Relaxed structures from a DFT study of an O vacancy in a stack of amorphous ZrO2 between Pt(111) electrodes

They can include metastable forms and reference structures, such as a clean host or a free molecule. Learned potentials proposed many of the starting structures, and made any amorphous part.

A periodic cell (O89Pt75Zr45), relaxed in r2SCAN:
209
Lattice="10.0476 0 0 0.3865 10.0402 0 0.5247 0.1948 28.5587" pbc="T T T"
Pt 5.512 2.537 0.046
Pt 0.835 3.857 0.035
Pt 3.559 4.546 0.046
Pt 6.245 5.241 0.004
Pt 4.366 7.197 0.011
Pt 8.237 3.219 0.062
Pt 8.999 5.84 0.13
Pt 5.163 9.9 0.097
Pt 7.034 7.897 0.227
Pt 1.734 0.689 2.2
Pt 1.343 8.07 2.164
Pt 9.066 0.027 2.276
Pt 4.382 1.403 2.3
Pt 7.123 2.057 2.342
Pt 2.46 3.384 2.328
Pt 5.194 4.083 2.3
Pt 3.224 6.057 2.301
Pt 4.044 8.736 2.336
Pt 9.809 2.701 2.36
Pt 7.886 4.732 2.39
Pt 0.564 5.395 2.4
Pt 5.949 6.729 2.397
Pt 8.695 7.411 2.401
Pt 6.756 9.472 2.385
Pt 3.266 0.224 4.549
Pt 1.334 2.218 4.549
Pt 4.064 2.92 4.541
Pt 2.875 7.586 4.519
Pt 0.969 9.605 4.542
Pt 6.001 0.923 4.585
Pt 8.702 1.569 4.62
Pt 6.799 3.591 4.604
Pt 2.119 4.902 4.638
Pt 4.841 5.583 4.558
Pt 7.602 6.266 4.646
Pt 5.633 8.271 4.596
Pt 8.35 8.971 4.62
Pt 9.479 4.257 4.67
Pt 10.268 6.964 4.656
Pt 2.92 1.745 6.761
Pt 5.657 2.456 6.798
Pt 3.733 4.448 6.818
Pt 6.456 5.12 6.833
Pt 4.482 7.142 6.761
Pt 7.217 7.839 6.838
Pt 2.509 9.131 6.815
Pt 5.267 9.829 6.798
Pt 7.579 0.458 6.931
Pt 0.207 1.102 6.905
Pt 0.993 3.74 6.888
Pt 1.787 6.461 6.875
Pt 8.352 3.107 6.955
Pt 9.161 5.772 7.005
Pt 9.856 8.487 6.969
Pt 6.06 6.691 9.012
Pt 4.469 1.327 9.09
Pt 2.606 3.26 9.075
Pt 5.284 3.96 9.144
Pt 3.417 6.05 9.083
Pt 1.384 8.035 9.131
Pt 4.099 8.723 9.072
Pt 1.761 0.678 9.182
Pt 0.671 5.284 9.211
Pt 6.786 9.352 9.249
Pt 7.141 1.988 9.252
Pt 9.872 2.654 9.307
Pt 7.916 4.622 9.306
Pt 8.671 7.305 9.289
Pt 9.458 10.037 9.311
O 1.28 7.883 11.144
O 1.277 5.004 11.188
O 3.786 6.279 11.236
O 9.917 2.71 11.546
O 8.331 6.841 11.46
Zr 5.382 10.089 11.459
Zr 3.175 4.232 11.611
Zr 5.922 6.248 11.59
O 9.212 0.165 11.665
Zr 9.398 4.963 11.821
O 3.403 10.026 11.854
Zr 1.191 1.063 12.108
Zr 7.971 1.851 12.147
Zr 3.03 8.035 12.114
O 5.194 4.394 12.198
O 6.005 1.436 12.29
O 5.331 8.177 12.348
O 2.665 2.458 12.458
Zr 9.618 8.221 12.451
O 7.851 3.882 12.624
O 10.204 6.287 13.277
O 1.47 9.165 13.263
O 6.535 6.151 13.492
O 2.701 4.709 13.572
O 3.353 7.225 13.924
O 8.063 1.503 14.057
O 0.821 1.648 14.117
Zr 6.163 4.182 14.076
O 8.795 8.734 14.089
Zr 2.554 2.867 14.601
Zr 1.686 6.095 14.697
Zr 5.466 7.516 14.737
O 3.153 0.802 14.864
O 4.597 3.237 15.02
O 6.075 9.502 14.98
O 0.749 4.024 15.21
Zr 1.823 9.785 15.236
O 7.834 4.028 15.305
Zr 9.21 2.469 15.434
O 5.512 5.497 15.646
O 7.197 7.402 15.883
O 1.533 7.853 15.853
Zr 8.033 9.37 15.851
O 9.756 0.372 15.999
O 4.318 8.049 16.345
O 2.664 5.486 16.386
Zr 4.813 10.144 16.488
Zr 7.48 5.579 16.722
O 2.573 2.996 16.792
O 7.609 1.244 16.877
Zr 4.431 4.181 17.023
O 9.462 5.73 17.002
O 2.842 10.091 17.218
O 9.799 2.64 17.371
Zr 0.968 4.412 17.418
O 4.74 1.792 17.538
O 8.933 8.703 17.534
O 6.372 3.983 17.592
Zr 2.709 7.504 17.648
O 6.151 9.327 17.894
Zr 9.549 0.49 18.123
O 4.359 6.032 18.282
O 1.409 6.222 18.436
Zr 6.615 2.048 18.59
O 7.493 6.522 18.569
Zr 2.704 1.894 18.663
O 1.047 8.712 18.744
Zr 9.64 7.21 18.828
Zr 5.639 7.779 19.044
O 4.126 3.464 19.154
O 1.548 3.575 19.164
O 0.996 1.033 19.348
O 3.658 8.232 19.336
O 8.142 0.722 19.508
O 7.463 3.335 19.9
O 9.584 5.361 19.906
O 3.305 0.828 20.32
O 5.821 1.288 20.296
Zr 4.157 5.121 20.268
Zr 7.624 5.169 20.343
O 5.87 6.109 20.36
Zr 2.076 9.393 20.525
O 8.623 8.079 20.575
O 5.987 8.663 20.916
O 2.396 5.54 20.992
Zr 0.894 4.186 21.058
Zr 7.558 9.933 21.136
O 1.019 7.7 21.276
Zr 4.382 1.85 21.709
O 2.224 2.798 21.766
O 4.905 3.827 21.838
O 0.618 0.319 21.944
O 4.367 6.474 22.189
O 3.292 8.765 22.152
O 9.709 3.13 22.344
O 8.074 5.661 22.25
Zr 9.364 7.378 22.449
O 5.971 0.748 22.709
O 10.568 5.551 22.713
Zr 2.329 6.794 22.712
Zr 5.101 8.348 22.771
O 8.134 8.995 23.046
Zr 1.104 1.715 23.135
O 3.33 1.43 23.523
Zr 5.074 5.074 23.535
Zr 8.983 4.394 23.81
O 2.949 5.003 23.804
O 0.952 7.933 23.859
O 6.849 4.065 24.027
O 5.968 6.861 24.078
O 8.927 1.317 24.207
O 3.543 7.589 24.518
Zr 7.091 0.274 24.621
O 9.014 6.298 24.583
O 5.396 9.41 24.592
O 0.861 3.376 24.846
O 1.391 0.582 25.134
Zr 3.75 0.961 25.391
O 5.719 1.783 25.391
O 4.691 4.616 25.541
Zr 1.862 8.457 25.522
Zr 2.537 4.472 25.675
O 8.557 3.613 25.846
Zr 5.295 7.685 25.821
O 7.273 8.532 25.841
Zr 9.758 1.859 25.962
Zr 6.495 3.641 26.014
Zr 8.557 7.061 26.285
O 3.129 2.586 26.418
O 2.068 6.359 26.375
O 8.045 0.864 26.492
O 6.797 5.864 26.513
O 10.101 8.438 26.498
O 3.671 9.214 26.463
Pt 2.156 6.664 28.445
Pt 7.949 0.734 28.527
Pt 0.63 1.399 28.542
Pt 3.309 2.116 28.457
Pt 10.312 8.736 28.537
Pt 3.037 9.423 28.455

A periodic cell (O90Pt75Zr45), relaxed in r2SCAN:
210
Lattice="10.0476 0 0 0.3865 10.0402 0 0.5247 0.1948 28.5587" pbc="T T T"
Pt 0.111 1.232 -0.002
Pt 0.844 3.876 0.044
Pt 6.261 5.272 0.032
Pt 4.385 7.233 0.022
Pt 5.529 2.574 0.054
Pt 8.251 3.237 0.089
Pt 3.576 4.574 0.07
Pt 9.004 5.864 0.147
Pt 5.167 9.932 0.111
Pt 7.049 7.932 0.247
Pt 1.746 0.735 2.225
Pt 1.35 8.121 2.18
Pt 9.081 0.076 2.312
Pt 4.397 1.453 2.314
Pt 2.472 3.427 2.345
Pt 5.207 4.137 2.328
Pt 3.237 6.109 2.312
Pt 7.138 2.116 2.374
Pt 9.824 2.748 2.393
Pt 7.892 4.79 2.425
Pt 0.577 5.444 2.401
Pt 5.957 6.789 2.434
Pt 8.697 7.464 2.432
Pt 4.058 8.789 2.352
Pt 6.773 9.529 2.41
Pt 2.893 7.652 4.532
Pt 3.304 0.28 4.581
Pt 6.023 0.988 4.623
Pt 1.357 2.27 4.581
Pt 4.081 2.98 4.556
Pt 6.802 3.669 4.641
Pt 2.127 4.966 4.644
Pt 4.843 5.66 4.594
Pt 5.652 8.351 4.64
Pt 0.995 9.666 4.588
Pt 8.713 1.623 4.666
Pt 9.484 4.333 4.67
Pt 7.601 6.373 4.708
Pt 10.281 7.038 4.661
Pt 8.361 9.04 4.684
Pt 2.939 1.803 6.789
Pt 5.66 2.539 6.827
Pt 3.73 4.52 6.835
Pt 4.483 7.226 6.795
Pt 8.37 3.19 6.948
Pt 0.999 3.806 6.889
Pt 6.451 5.213 6.863
Pt 1.791 6.534 6.88
Pt 2.523 9.203 6.855
Pt 5.298 9.911 6.867
Pt 7.598 0.538 7.018
Pt 0.227 1.168 6.954
Pt 9.165 5.862 7
Pt 7.212 7.956 6.954
Pt 9.864 8.557 7.019
Pt 4.483 1.409 9.131
Pt 2.61 3.327 9.082
Pt 3.412 6.136 9.1
Pt 6.041 6.783 9.067
Pt 4.115 8.825 9.097
Pt 5.282 4.056 9.168
Pt 0.674 5.328 9.197
Pt 1.395 8.085 9.162
Pt 1.8 0.748 9.263
Pt 7.138 2.116 9.255
Pt 9.877 2.69 9.332
Pt 7.933 4.695 9.273
Pt 8.659 7.357 9.332
Pt 6.79 9.516 9.424
Pt 9.504 10.085 9.362
O 1.207 4.99 11.174
O 3.741 6.356 11.211
O 1.272 7.851 11.164
O 8.246 6.831 11.438
O 9.287 0.131 11.527
O 9.862 2.652 11.564
Zr 3.12 4.3 11.596
O 6.893 10.053 11.606
Zr 5.915 6.347 11.665
Zr 9.317 4.899 11.809
O 3.556 10.044 11.945
Zr 1.211 1.074 12.084
Zr 7.805 1.69 12.079
Zr 3.029 8.086 12.139
O 5.121 4.511 12.154
Zr 9.562 8.211 12.353
O 2.684 2.493 12.457
O 7.81 3.783 12.552
O 5.239 8.072 12.661
Zr 4.973 0.286 12.931
O 5.855 2.063 13.035
O 10.119 6.252 13.234
O 1.45 9.226 13.212
O 6.596 6.034 13.515
O 2.611 4.739 13.565
O 8.233 1.305 13.948
O 3.184 7.223 13.946
Zr 6.13 3.988 13.953
O 8.841 8.625 14.073
O 0.918 1.617 14.17
O 3.348 0.661 14.649
Zr 2.518 2.94 14.576
Zr 1.543 6.104 14.694
Zr 5.407 7.342 14.741
O 6.077 9.528 14.811
O 4.5 3.241 15.066
O 0.693 4.004 15.186
Zr 1.875 9.746 15.191
O 7.777 3.906 15.259
Zr 9.194 2.388 15.375
O 5.462 5.448 15.635
Zr 8.082 9.309 15.789
O 7.133 7.39 15.865
O 1.471 7.855 15.87
O 9.782 0.295 15.964
O 4.278 8.062 16.313
O 2.607 5.47 16.361
Zr 4.832 10.123 16.475
Zr 7.451 5.513 16.642
O 7.591 1.192 16.778
O 2.532 2.983 16.781
O 9.441 5.702 16.919
Zr 4.395 4.163 17.011
O 2.466 0.158 17.1
O 9.77 2.577 17.329
Zr 0.922 4.364 17.394
O 4.731 1.764 17.535
O 8.921 8.66 17.491
O 6.353 3.954 17.569
Zr 2.673 7.432 17.624
O 6.156 9.284 17.823
Zr 9.556 0.445 18.073
O 4.324 6.018 18.267
O 1.367 6.171 18.421
Zr 6.631 2.022 18.549
O 7.479 6.464 18.507
Zr 2.686 1.884 18.638
O 1.047 8.669 18.699
Zr 9.61 7.175 18.786
Zr 5.618 7.736 18.995
O 4.08 3.457 19.137
O 1.492 3.534 19.151
O 0.994 0.981 19.306
O 3.647 8.248 19.264
O 8.125 0.677 19.442
O 7.476 3.305 19.861
O 9.565 5.339 19.882
O 3.295 0.815 20.296
O 5.823 1.286 20.261
Zr 4.15 5.092 20.276
Zr 7.613 5.142 20.313
O 5.86 6.087 20.315
O 8.616 8.049 20.535
Zr 2.07 9.369 20.501
O 5.975 8.625 20.86
Zr 0.885 4.176 21.048
O 2.387 5.536 20.976
Zr 7.534 9.894 21.089
O 1.015 7.698 21.269
Zr 4.363 1.826 21.686
O 2.218 2.793 21.751
O 4.905 3.808 21.83
O 0.63 0.318 21.922
O 3.3 8.757 22.12
O 8.067 5.651 22.223
O 4.374 6.47 22.172
O 9.704 3.125 22.342
Zr 9.357 7.368 22.431
O 5.883 0.637 22.658
O 10.561 5.55 22.701
Zr 2.332 6.794 22.706
Zr 5.109 8.37 22.762
O 8.129 8.994 23.012
Zr 1.096 1.706 23.129
O 3.316 1.426 23.516
Zr 5.074 5.078 23.527
Zr 8.976 4.398 23.802
O 2.948 5.01 23.802
O 0.95 7.928 23.851
O 6.844 4.072 24.018
O 5.962 6.87 24.07
O 8.917 1.3 24.21
O 3.539 7.603 24.502
Zr 7.09 0.26 24.631
O 9.002 6.303 24.575
O 5.393 9.408 24.61
O 0.862 3.378 24.85
O 1.384 0.586 25.132
Zr 3.742 0.961 25.386
O 5.726 1.781 25.358
O 4.695 4.627 25.535
Zr 1.854 8.457 25.521
Zr 2.538 4.474 25.678
O 8.55 3.614 25.824
Zr 5.285 7.683 25.819
O 7.278 8.528 25.838
Zr 9.749 1.865 25.968
Zr 6.492 3.641 26.011
Zr 8.556 7.056 26.291
O 3.147 2.591 26.42
O 2.086 6.37 26.381
O 8.039 0.868 26.5
O 6.802 5.862 26.525
O 10.101 8.436 26.509
O 3.656 9.218 26.466
Pt 7.949 0.761 28.544
Pt 3.324 2.142 28.469
Pt 2.168 6.68 28.455
Pt 3.04 9.443 28.47
Pt 10.321 8.758 28.555

A periodic cell (O89Pt75Zr45), relaxed in HSE06:
209
Lattice="10.0476 0 0 0.3865 10.0402 0 0.5247 0.1948 28.5587" pbc="T T T"
Pt 6.191 5.282 0.012
Pt 4.324 7.224 0.03
Pt 5.492 2.604 0.086
Pt 8.191 3.256 0.101
Pt 3.497 4.586 0.08
Pt 8.967 5.856 0.096
Pt 5.123 9.937 0.176
Pt 6.998 7.898 0.254
Pt 1.743 0.669 2.125
Pt 1.36 8.055 2.077
Pt 9.066 0.021 2.176
Pt 4.369 1.494 2.318
Pt 9.81 2.688 2.341
Pt 2.442 3.385 2.281
Pt 3.232 6.08 2.332
Pt 8.719 7.423 2.325
Pt 6.754 9.566 2.326
Pt 7.116 2.15 2.382
Pt 5.215 4.189 2.357
Pt 0.588 5.39 2.352
Pt 5.946 6.81 2.437
Pt 4.042 8.772 2.359
Pt 7.911 4.793 2.451
Pt 8.373 9.043 4.449
Pt 1.026 9.6 4.433
Pt 3.27 0.283 4.53
Pt 1.412 2.228 4.466
Pt 2.932 7.599 4.523
Pt 5.978 1.022 4.581
Pt 8.732 1.605 4.56
Pt 4.133 2.997 4.561
Pt 9.57 4.257 4.639
Pt 2.237 4.907 4.612
Pt 4.95 5.684 4.626
Pt 10.343 6.945 4.555
Pt 5.657 8.381 4.606
Pt 6.838 3.649 4.734
Pt 7.677 6.316 4.659
Pt 0.323 1.17 6.75
Pt 2.999 1.794 6.738
Pt 7.293 7.935 6.717
Pt 9.948 8.519 6.735
Pt 7.652 0.557 6.78
Pt 1.151 3.795 6.812
Pt 4.57 7.194 6.819
Pt 2.566 9.151 6.81
Pt 5.288 9.887 6.773
Pt 5.724 2.513 6.913
Pt 8.455 3.151 6.933
Pt 3.881 4.52 6.865
Pt 6.572 5.179 6.945
Pt 9.272 5.758 6.937
Pt 1.891 6.484 6.892
Pt 2.667 3.294 9.045
Pt 6.216 6.823 9.046
Pt 8.802 7.436 9.022
Pt 4.562 1.284 9.074
Pt 1.455 8.084 9.126
Pt 4.222 8.781 9.092
Pt 6.911 9.438 9.072
Pt 9.591 10.088 9.05
Pt 1.843 0.726 9.182
Pt 9.973 2.664 9.153
Pt 5.384 3.909 9.229
Pt 0.743 5.318 9.181
Pt 3.591 6.142 9.172
Pt 7.324 2.009 9.276
Pt 8.07 4.716 9.323
O 1.283 5.057 11.14
O 1.23 8.036 11.136
O 5.131 3.978 11.278
O 3.925 6.229 11.26
Zr 6.293 5.696 11.446
Zr 3.117 4.22 11.582
O 8.213 6.695 11.836
O 9.164 0.291 11.918
Zr 9.449 4.93 11.865
O 3.363 10 11.947
Zr 7.908 1.914 11.978
Zr 3.067 7.989 12
Zr 1.109 1.017 12.181
O 9.826 2.86 12.158
O 5.994 1.335 12.309
O 7.517 4.095 12.382
O 2.69 2.413 12.526
Zr 9.542 8.215 12.496
O 5.196 8.341 12.815
Zr 4.642 0.263 13.145
O 10.281 6.326 13.278
O 1.408 9.181 13.311
O 5.821 5.708 13.389
O 2.75 4.662 13.589
O 3.185 7.176 13.848
O 7.725 2.091 14.073
O 8.718 8.801 14.111
Zr 6.392 3.884 14.24
O 0.907 1.598 14.269
Zr 2.572 2.9 14.598
O 3.281 0.671 14.72
Zr 1.69 6.099 14.675
Zr 5.335 7.295 14.674
O 4.652 3.105 14.981
O 6.024 9.594 14.963
O 0.772 4.02 15.211
Zr 1.778 9.712 15.26
Zr 9.287 2.464 15.362
O 8.004 4.213 15.352
O 7.14 7.31 15.717
O 5.528 5.405 15.765
O 1.459 7.809 15.892
Zr 7.966 9.26 15.925
O 9.663 0.327 15.955
O 4.183 8 16.207
O 2.654 5.474 16.41
Zr 4.785 10.007 16.575
O 2.616 2.991 16.785
Zr 7.441 5.597 16.789
O 7.54 1.103 16.958
O 2.397 0.122 17.101
Zr 4.42 4.186 17.067
O 9.431 5.707 17.129
O 9.756 2.627 17.296
Zr 0.948 4.396 17.421
O 6.369 3.876 17.555
Zr 2.676 7.415 17.646
O 8.915 8.613 17.551
O 4.707 1.61 17.655
O 6.149 9.052 17.763
Zr 9.482 0.435 18.1
O 4.341 6.019 18.33
O 1.405 6.167 18.477
Zr 2.67 1.871 18.646
Zr 6.599 2.009 18.633
O 7.461 6.488 18.63
O 1.029 8.665 18.724
Zr 9.644 7.161 18.888
O 4.097 3.461 19.111
Zr 5.599 7.702 19.137
O 1.493 3.529 19.155
O 3.659 8.307 19.215
O 0.967 0.978 19.264
O 8.121 0.679 19.53
O 7.406 3.326 19.927
O 9.559 5.338 19.959
O 3.244 0.849 20.324
O 5.791 1.226 20.307
Zr 4.143 5.027 20.338
Zr 7.616 5.143 20.393
O 5.838 6.028 20.387
Zr 2.035 9.378 20.513
O 8.59 8.051 20.605
O 2.388 5.515 20.991
O 5.957 8.605 20.959
Zr 0.881 4.167 21.088
Zr 7.528 9.877 21.168
O 0.981 7.686 21.258
Zr 4.352 1.788 21.733
O 2.192 2.795 21.797
O 0.622 0.329 21.913
O 4.853 3.764 21.879
O 3.272 8.71 22.066
O 4.35 6.437 22.21
O 8.057 5.66 22.28
O 9.688 3.132 22.365
Zr 9.352 7.366 22.477
O 5.924 0.682 22.708
O 10.552 5.544 22.707
Zr 2.306 6.784 22.705
Zr 5.035 8.325 22.828
Zr 1.068 1.698 23.148
O 8.132 8.99 23.054
O 3.297 1.365 23.511
Zr 5.044 5.056 23.575
Zr 8.953 4.4 23.829
O 2.922 5.037 23.844
O 0.939 7.914 23.838
O 6.816 4.078 24.04
O 5.9 6.851 24.123
O 8.909 1.282 24.217
O 3.516 7.67 24.456
Zr 7.065 0.264 24.647
O 9.003 6.285 24.608
O 5.387 9.407 24.621
O 0.841 3.363 24.857
O 1.373 0.574 25.119
Zr 3.715 0.95 25.391
O 5.689 1.776 25.368
O 4.666 4.568 25.543
Zr 1.839 8.451 25.511
Zr 2.515 4.469 25.7
O 8.519 3.6 25.806
Zr 5.289 7.709 25.859
O 7.244 8.524 25.855
Zr 9.712 1.87 25.961
Zr 6.469 3.614 26.029
Zr 8.52 7.046 26.31
O 3.121 2.577 26.403
O 2.107 6.383 26.354
O 10.058 8.438 26.433
O 7.987 0.91 26.495
O 6.758 5.864 26.539
O 3.647 9.208 26.451
Pt 3.273 2.189 28.422
Pt 2.113 6.729 28.39
Pt 10.294 8.757 28.428
Pt 3.041 9.494 28.393
Pt 7.914 0.749 28.5
Pt 0.59 1.435 28.509
Pt 1.296 4.086 28.55

A periodic cell (O89Pt75Zr45), relaxed in HSE06:
209
Lattice="10.0476 0 0 0.3865 10.0402 0 0.5247 0.1948 28.5587" pbc="T T T"
Pt 0.071 1.212 0
Pt 5.5 2.568 0.04
Pt 0.796 3.862 0.032
Pt 6.206 5.248 0.019
Pt 4.344 7.204 0.014
Pt 8.222 3.225 0.112
Pt 3.501 4.572 0.082
Pt 5.137 9.906 0.109
Pt 8.995 5.834 0.166
Pt 7.027 7.874 0.289
Pt 1.745 0.653 2.175
Pt 1.361 8.039 2.15
Pt 4.362 1.443 2.256
Pt 7.105 2.107 2.347
Pt 2.428 3.364 2.331
Pt 5.191 4.125 2.305
Pt 3.238 6.053 2.312
Pt 4.061 8.739 2.325
Pt 6.743 9.522 2.344
Pt 9.46 10.043 2.28
Pt 9.809 2.67 2.395
Pt 5.946 6.736 2.428
Pt 8.716 7.396 2.425
Pt 7.902 4.762 2.468
Pt 0.599 5.374 2.455
Pt 3.296 0.229 4.519
Pt 5.998 0.942 4.519
Pt 4.105 2.902 4.507
Pt 2.972 7.565 4.508
Pt 1.012 9.609 4.548
Pt 8.699 1.593 4.608
Pt 1.363 2.217 4.575
Pt 6.842 3.599 4.642
Pt 4.94 5.575 4.583
Pt 5.698 8.267 4.584
Pt 8.366 8.991 4.566
Pt 9.552 4.266 4.718
Pt 2.21 4.88 4.674
Pt 7.697 6.27 4.723
Pt 10.358 6.979 4.689
Pt 5.334 9.829 6.718
Pt 7.66 0.503 6.812
Pt 2.963 1.733 6.771
Pt 5.739 2.435 6.763
Pt 3.855 4.415 6.811
Pt 4.62 7.108 6.768
Pt 7.322 7.821 6.825
Pt 2.576 9.142 6.807
Pt 0.271 1.142 6.891
Pt 6.595 5.088 6.885
Pt 1.929 6.492 6.899
Pt 9.923 8.481 6.933
Pt 8.493 3.16 6.97
Pt 1.131 3.773 6.952
Pt 9.321 5.788 7.073
Pt 4.6 1.291 9.029
Pt 4.222 8.743 9.025
Pt 6.904 9.369 9.043
Pt 2.762 3.255 9.132
Pt 5.413 3.958 9.121
Pt 3.537 6.083 9.097
Pt 6.17 6.706 9.063
Pt 9.582 10.019 9.15
Pt 7.263 1.983 9.17
Pt 1.471 8.054 9.164
Pt 1.881 0.671 9.269
Pt 10.031 2.655 9.339
Pt 8.049 4.627 9.313
Pt 0.809 5.305 9.272
Pt 8.775 7.29 9.337
O 1.352 8.124 11.149
O 1.367 5.048 11.239
O 3.845 6.194 11.181
O 8.427 6.94 11.445
O 10.059 2.657 11.475
Zr 3.223 4.169 11.621
Zr 5.992 6.159 11.643
Zr 9.452 5.063 11.709
O 9.245 0.239 11.905
Zr 1.256 0.921 11.933
Zr 8.012 1.869 11.884
O 6.074 1.313 12.081
Zr 3.158 7.995 12.064
O 3.605 9.941 12.109
O 5.198 4.321 12.192
O 7.897 3.943 12.366
O 2.818 2.293 12.521
O 5.318 7.841 12.584
Zr 9.623 8.292 12.556
Zr 4.636 0.837 13.27
O 10.2 6.338 13.276
O 1.491 9.14 13.285
O 6.632 5.917 13.537
O 2.658 4.579 13.614
O 7.778 1.99 13.946
Zr 6.393 3.855 13.935
O 3.241 7.087 13.866
O 0.78 1.676 14.148
O 8.703 8.791 14.162
O 4.755 2.625 14.372
Zr 2.454 2.831 14.603
Zr 5.362 7.229 14.617
Zr 1.639 6.071 14.655
O 3.085 0.711 14.843
O 5.865 9.584 14.824
Zr 1.645 9.755 15.215
O 0.715 4.024 15.257
O 7.904 4.092 15.348
Zr 9.188 2.461 15.38
O 5.333 5.244 15.536
O 7.025 7.319 15.827
O 1.397 7.825 15.802
O 9.583 0.386 15.967
Zr 7.868 9.287 15.957
O 4.206 7.902 16.258
O 2.549 5.541 16.429
Zr 4.665 9.914 16.541
O 2.717 3.041 16.732
Zr 7.389 5.529 16.702
O 7.456 1.167 16.923
O 9.35 5.694 17.078
O 2.67 9.944 17.088
Zr 4.305 4.416 17.166
O 9.755 2.63 17.331
Zr 0.875 4.435 17.424
O 6.241 3.94 17.53
O 8.88 8.651 17.515
Zr 2.572 7.55 17.604
O 4.597 1.45 17.725
O 6.153 9.061 17.707
Zr 9.451 0.494 18.117
O 4.238 6.047 18.366
O 1.311 6.259 18.431
Zr 6.485 2.041 18.616
O 7.415 6.472 18.575
Zr 2.697 1.908 18.667
Zr 9.556 7.187 18.847
O 0.929 8.718 18.773
O 4.154 3.447 19.147
O 1.564 3.605 19.133
Zr 5.555 7.721 19.084
O 0.972 1.026 19.244
O 3.628 8.375 19.175
O 8.052 0.692 19.501
O 7.356 3.363 19.861
O 9.541 5.32 19.905
O 3.215 0.885 20.345
O 5.801 6.035 20.341
O 5.78 1.282 20.35
Zr 4.136 5.014 20.424
Zr 7.593 5.168 20.362
Zr 2.005 9.412 20.524
O 8.564 8.033 20.59
O 5.935 8.584 20.899
O 2.37 5.573 20.983
Zr 0.87 4.214 21.085
Zr 7.477 9.855 21.145
O 0.969 7.739 21.306
Zr 4.312 1.789 21.759
O 2.189 2.844 21.805
O 0.624 0.383 21.919
O 4.85 3.771 21.936
O 3.276 8.749 22.06
O 4.353 6.463 22.213
O 8.055 5.675 22.257
O 9.685 3.161 22.363
Zr 9.343 7.386 22.487
O 5.741 0.497 22.669
O 10.546 5.571 22.699
Zr 2.309 6.83 22.721
Zr 5.037 8.407 22.848
O 8.135 9.037 23.036
Zr 1.061 1.745 23.171
O 3.266 1.406 23.562
Zr 5.043 5.105 23.599
Zr 8.938 4.419 23.826
O 2.915 5.09 23.869
O 0.927 7.929 23.87
O 6.816 4.122 24.043
O 5.895 6.901 24.128
O 8.895 1.312 24.24
O 3.514 7.73 24.453
O 8.999 6.298 24.614
Zr 7.091 0.257 24.72
O 5.402 9.434 24.705
O 0.851 3.379 24.869
O 1.341 0.595 25.154
Zr 3.729 0.97 25.433
O 5.728 1.789 25.352
Zr 1.828 8.48 25.538
O 4.662 4.594 25.557
Zr 2.517 4.494 25.722
O 8.52 3.606 25.805
Zr 5.296 7.734 25.883
O 7.286 8.504 25.863
Zr 9.723 1.885 25.992
Zr 6.479 3.655 26.04
Zr 8.546 7.026 26.345
O 3.128 2.597 26.434
O 2.111 6.399 26.387
O 8.035 0.849 26.521
O 6.787 5.85 26.543
O 10.078 8.415 26.509
O 3.622 9.223 26.477
Pt 3.291 2.162 28.436
Pt 2.137 6.71 28.428
Pt 3.039 9.472 28.431
Pt 7.922 0.729 28.533
Pt 10.316 8.727 28.517
